Relaxed structures: In0.375Ga0.625Sb/In0.375Al0.625Sb on In0.25Al0.75Sb(001)

Each layer is strained to the substrate's lattice, and an alloy is one quasirandom cell.

A superlattice of the two layers (Al15Ga15In18Sb48), relaxed in r2SCAN:
96
Lattice="8.8459 0 0 0 8.8459 0 0 0 37.8594" pbc="T T T"
Ga 0 4.508 0.703
Ga 4.423 4.496 0.736
Ga 4.423 8.766 0.722
In 0 8.773 0.753
Sb 2.207 4.536 2.216
Sb 6.639 4.535 2.216
Sb 2.322 8.731 2.327
Sb 6.523 8.731 2.327
In 2.251 2.246 3.846
In 6.594 2.246 3.846
Ga 2.247 6.594 3.884
Ga 6.599 6.594 3.884
Sb 0 6.628 5.332
Sb 4.423 6.528 5.449
Sb 0 2.203 5.477
Sb 4.423 2.315 5.594
In 0 4.456 7.107
Ga 4.423 4.459 7.12
In 0 8.798 7.111
In 4.423 8.807 7.112
Sb 2.309 4.437 8.716
Sb 6.537 4.437 8.716
Sb 2.211 8.839 8.822
Sb 6.635 8.839 8.822
Ga 2.244 2.247 10.264
Ga 6.602 2.247 10.264
Ga 2.244 6.605 10.256
Ga 6.602 6.605 10.256
Sb 0 2.319 11.723
Sb 0 6.535 11.684
Sb 4.423 2.208 11.826
Sb 4.423 6.637 11.786
Ga 4.423 4.447 13.293
Ga 0 4.452 13.303
In 0 8.828 13.291
Ga 4.423 8.819 13.321
Sb 2.224 4.496 14.794
Sb 6.622 4.496 14.795
Sb 2.296 8.769 14.895
Sb 6.55 8.769 14.895
Ga 2.242 6.6 16.412
Ga 6.604 6.6 16.412
In 2.248 2.241 16.469
In 6.598 2.241 16.47
Sb 0 6.557 17.871
Sb 4.423 6.612 17.968
Sb 0 2.289 18.121
Sb 4.423 2.218 18.225
Al 0 4.499 19.574
Al 4.423 4.493 19.611
In 0 8.767 19.615
Al 4.423 8.769 19.585
Sb 2.204 4.544 21.103
Sb 6.642 4.544 21.103
Sb 2.315 8.733 21.204
Sb 6.531 8.733 21.204
In 2.244 2.245 22.728
In 6.602 2.245 22.728
Al 2.24 6.604 22.791
Al 6.606 6.604 22.791
Sb 0 6.631 24.255
Sb 0 2.208 24.374
Sb 4.423 6.533 24.354
Sb 4.423 2.305 24.474
Al 4.423 4.449 26.023
In 0 4.452 26.023
In 0 8.81 26.02
In 4.423 8.813 26.015
Sb 2.306 4.432 27.638
Sb 6.54 4.432 27.638
Sb 2.212 8.84 27.732
Sb 6.634 8.84 27.732
Al 2.239 2.24 29.19
Al 6.607 2.24 29.19
Al 2.24 6.609 29.186
Al 6.606 6.609 29.186
Sb 0 6.535 30.639
Sb 0 2.308 30.669
Sb 4.423 6.639 30.734
Sb 4.423 2.207 30.764
Al 0 4.44 32.273
Al 4.423 4.44 32.256
In 0 8.829 32.259
Al 4.423 8.828 32.282
Sb 2.226 4.493 33.773
Sb 6.62 4.493 33.773
Sb 2.292 8.776 33.876
Sb 6.554 8.776 33.876
Al 2.24 6.601 35.408
Al 6.606 6.601 35.408
In 2.245 2.245 35.461
In 6.601 2.245 35.461
Sb 0 6.558 36.875
Sb 4.423 6.616 36.972
Sb 0 2.3 37.117
Sb 4.423 2.217 37.217
